Relaxed surfaces of MgAgSb (I-4c2)

Miller indices refer to the conventional cell with roughly a = 9.2 Å, c = 12.7 Å. A slab's termination, or an adsorbate's site, needn't be the most stable one. Unless it was free, the lattice is the bulk crystal's, which may come from another functional.

A (001) slab (16 Ag, 16 Mg and 16 Sb atoms), relaxed in r2SCAN:
48
Lattice="9.2209 0 0 0 9.2209 0 0 0 27.053" pbc="T T F"
Ag 0 0 7.874
Sb 6.702 0.421 8.549
Sb 2.519 8.8 8.549
Sb 2.303 4.193 8.555
Sb 6.918 5.028 8.555
Mg 4.262 2.001 8.838
Mg 4.959 7.22 8.838
Mg 8.911 2.899 8.971
Mg 0.31 6.322 8.971
Ag 1.963 1.904 10.352
Ag 6.584 2.642 10.394
Ag 4.61 4.61 10.408
Ag 2.637 6.579 10.394
Ag 7.258 7.317 10.352
Ag 0 0 10.702
Mg 2.02 4.271 11.958
Mg 7.201 4.95 11.958
Mg 6.614 0.317 12.079
Sb 4.314 2.13 12.071
Sb 8.929 2.477 12.129
Sb 0.292 6.744 12.129
Sb 4.907 7.091 12.071
Mg 2.606 8.904 12.079
Ag 4.61 4.61 13.424
Ag 0 0 13.629
Sb 7.088 4.318 14.924
Sb 2.133 4.903 14.924
Sb 2.48 0.297 14.982
Mg 4.927 2.004 14.974
Mg 4.294 7.217 14.974
Sb 6.741 8.924 14.982
Mg 0.339 2.591 15.095
Mg 8.881 6.63 15.095
Ag 4.61 4.61 16.351
Ag 0 0 16.645
Ag 7.252 1.974 16.659
Ag 2.706 2.647 16.701
Ag 6.514 6.574 16.701
Ag 1.969 7.247 16.659
Mg 7.509 4.301 18.082
Mg 1.711 4.92 18.082
Mg 2.61 0.348 18.215
Mg 6.611 8.873 18.215
Sb 5.031 2.091 18.504
Sb 0.417 2.308 18.498
Sb 8.804 6.913 18.498
Sb 4.19 7.129 18.504
Ag 4.61 4.61 19.179

A (001) slab (16 Ag, 16 Mg and 16 Sb atoms), relaxed in r2SCAN with the first 24 atoms held:
48
Lattice="9.2209 0 0 0 9.2209 0 0 0 25.6196" pbc="T T F"
Ag 0 0 10.363
Ag 7.193 2.028 10.363
Ag 2.583 2.583 10.363
Ag 4.61 4.61 10.363
Ag 6.638 6.638 10.363
Ag 2.028 7.193 10.363
Sb 4.856 2.157 12.049
Sb 0.246 2.454 12.049
Sb 8.975 6.767 12.049
Sb 4.365 7.064 12.049
Mg 2.59 0.255 12.093
Mg 7.201 4.356 12.093
Mg 2.02 4.865 12.093
Mg 6.631 8.966 12.093
Ag 0 0 13.527
Ag 4.61 4.61 13.527
Sb 6.767 0.246 15.004
Mg 4.356 2.02 14.96
Mg 8.966 2.59 14.96
Sb 2.157 4.365 15.004
Sb 7.064 4.856 15.004
Mg 0.255 6.631 14.96
Mg 4.865 7.201 14.96
Sb 2.454 8.975 15.004
Ag 0 0 7.541
Ag 4.61 4.61 7.541
Sb 2.49 0.359 8.451
Sb 7.101 4.252 8.451
Sb 2.12 4.969 8.451
Sb 6.731 8.862 8.451
Mg 4.927 1.943 8.832
Mg 0.317 2.667 8.832
Mg 8.904 6.554 8.832
Mg 4.294 7.277 8.832
Ag 0 0 16.639
Ag 4.61 4.61 16.639
Ag 1.949 1.99 16.7
Ag 6.559 2.621 16.7
Ag 2.662 6.6 16.7
Ag 7.272 7.231 16.7
Mg 6.333 0.311 18.195
Mg 1.722 4.299 18.195
Mg 7.499 4.922 18.195
Mg 2.888 8.91 18.195
Sb 4.154 2.346 18.493
Sb 8.765 2.264 18.493
Sb 5.067 6.875 18.493
Sb 0.456 6.957 18.493

A (100) slab (24 Ag, 24 Mg and 24 Sb atoms), relaxed in r2SCAN with the first 24 atoms held:
72
Lattice="9.2209 0 0 0 12.653 0 0 0 26.4659" pbc="T T F"
Mg 2.02 1.433 11.81
Sb 2.157 4.849 11.82
Mg 7.201 7.76 11.81
Sb 7.064 11.175 11.82
Ag 4.61 0 12.065
Ag 4.61 3.163 12.065
Ag 4.61 6.327 12.065
Ag 4.61 9.49 12.065
Mg 7.201 1.433 12.32
Sb 7.064 4.849 12.311
Mg 2.02 7.76 12.32
Sb 2.157 11.175 12.311
Ag 2.583 3.163 14.093
Mg 0.255 4.893 14.086
Ag 6.638 9.49 14.093
Mg 8.966 11.22 14.086
Sb 0.246 1.478 14.222
Sb 8.975 7.804 14.222
Sb 4.856 1.478 14.519
Sb 4.365 7.804 14.519
Ag 7.193 3.163 14.648
Ag 2.028 9.49 14.648
Mg 4.865 4.893 14.655
Mg 4.356 11.22 14.655
Sb 2.505 4.681 6.879
Sb 6.716 11.007 6.879
Sb 6.975 4.469 7.386
Sb 2.246 10.795 7.386
Ag 0.242 3.115 7.595
Ag 0.162 6 7.579
Ag 8.979 9.442 7.595
Ag 9.059 12.326 7.579
Mg 2.255 1.05 7.832
Mg 6.817 1.275 7.812
Mg 6.966 7.376 7.832
Mg 2.404 7.601 7.812
Mg 4.56 4.942 8.863
Mg 4.661 11.268 8.863
Ag 2.303 3.345 9.497
Ag 6.918 9.671 9.497
Sb 4.485 1.443 9.572
Sb 4.736 7.769 9.572
Sb 9.076 1.43 9.881
Sb 0.145 7.756 9.881
Ag 6.707 3.217 10.019
Ag 2.514 9.543 10.019
Mg 9.001 4.813 10.093
Mg 0.22 11.139 10.093
Mg 2.826 1.386 16.572
Ag 0.008 2.997 16.649
Sb 2.391 4.818 16.553
Mg 6.395 7.713 16.572
Ag 9.213 9.323 16.649
Sb 6.83 11.144 16.553
Ag 9.181 0.18 16.713
Ag 0.039 6.506 16.713
Sb 6.906 4.876 16.902
Sb 2.315 11.202 16.902
Mg 6.491 1.345 16.987
Mg 2.73 7.672 16.987
Mg 4.5 4.898 18.573
Mg 4.721 11.224 18.573
Ag 2.103 2.982 18.704
Ag 7.117 9.309 18.704
Mg 9.114 4.807 18.959
Mg 0.107 11.134 18.959
Sb 4.425 1.487 19.059
Ag 6.704 3.064 19.073
Sb 4.795 7.813 19.059
Ag 2.517 9.39 19.073
Sb 9.031 1.579 19.338
Sb 0.19 7.906 19.338

A (310) slab (32 Ag, 32 Mg and 32 Sb atoms), relaxed in r2SCAN with the first 42 atoms held:
96
Lattice="12.653 0 0 -6.3265 14.5796 0 0 0 25.7124" pbc="T T F"
Sb 4.849 10.655 10.732
Mg 11.22 3.294 10.821
Sb 7.804 3.426 10.855
Mg 1.433 10.603 10.859
Sb -1.478 11.121 10.888
Mg 7.76 11.086 11.02
Ag 3.163 12.946 11.047
Ag 0 5.832 11.398
Ag 3.163 5.832 11.398
Ag 6.327 5.832 11.398
Ag 9.49 5.832 11.398
Ag -3.163 13.297 11.749
Mg 7.76 0.577 11.776
Sb 11.175 0.543 11.909
Mg 1.433 1.061 11.938
Sb 7.804 8.237 11.941
Mg -1.433 8.37 11.976
Sb 4.849 1.009 12.064
Sb 1.478 8.082 12.407
Mg 4.893 8.208 12.459
Ag 3.163 3.267 12.681
Ag 9.49 2.565 13.032
Mg 4.893 12.203 13.253
Sb 1.478 12.33 13.305
Sb -1.478 4.823 13.648
Mg -1.433 12.042 13.737
Mg 7.76 4.771 13.775
Sb 4.849 5.289 13.804
Sb -4.849 12.174 13.771
Mg 1.433 5.255 13.936
Ag 9.49 7.114 13.963
Ag 0 0 14.314
Ag 3.163 0 14.314
Ag 6.327 0 14.314
Ag 9.49 0 14.314
Ag 3.163 7.465 14.665
Mg 7.76 9.325 14.692
Sb -1.478 9.291 14.825
Sb 1.478 2.405 14.857
Mg 4.893 2.538 14.891
Mg 1.433 9.809 14.853
Sb 4.849 9.757 14.98
Sb 8.077 9.45 7.355
Sb 5.135 2.059 7.601
Sb 1.631 9.291 7.732
Ag 3.237 0.195 7.813
Sb 10.916 2.464 7.823
Mg -1.408 9.4 7.854
Mg 5.058 9.12 8.075
Mg 0.961 1.993 8.21
Mg 8.03 2.064 8.226
Ag 3.264 3.994 8.251
Ag 6.489 11.45 8.507
Ag 3.195 11.447 8.563
Ag 0.14 11.594 8.581
Ag -3.22 11.767 8.645
Sb 1.693 13.885 8.822
Ag 9.528 4.57 8.899
Sb 4.766 6.359 8.852
Mg 1.45 6.577 8.968
Mg 7.738 7.012 9.015
Mg 4.594 14.51 9.043
Sb -1.537 6.799 9.052
Sb -5.087 13.901 9.39
Mg -1.056 14.238 9.518
Ag -3.212 9.106 9.893
Mg 5.007 3.313 10.25
Ag 3.173 8.424 10.17
Sb 1.493 3.686 10.414
Sb 7.82 2.146 15.298
Mg 11.334 2.519 15.463
Ag 3.173 11.987 15.543
Ag -3.212 11.306 15.819
Mg -1.056 6.173 16.194
Sb 7.566 6.511 16.323
Mg 4.594 5.901 16.67
Mg -4.915 13.399 16.698
Sb -1.537 13.612 16.661
Mg 1.45 13.834 16.745
Ag 3.201 1.262 16.813
Sb 1.693 6.526 16.89
Sb 4.766 14.053 16.86
Ag -3.22 8.644 17.067
Ag 0.14 8.817 17.132
Ag 3.195 8.964 17.15
Ag 6.489 8.961 17.206
Ag 9.591 1.838 17.461
Mg 1.704 3.768 17.487
Mg 7.288 3.839 17.503
Mg 5.058 11.291 17.638
Sb 4.589 3.368 17.889
Ag 9.564 5.637 17.9
Mg -1.408 11.011 17.859
Sb 1.631 11.12 17.98
Sb -1.192 3.773 18.111
Sb -4.576 10.962 18.357
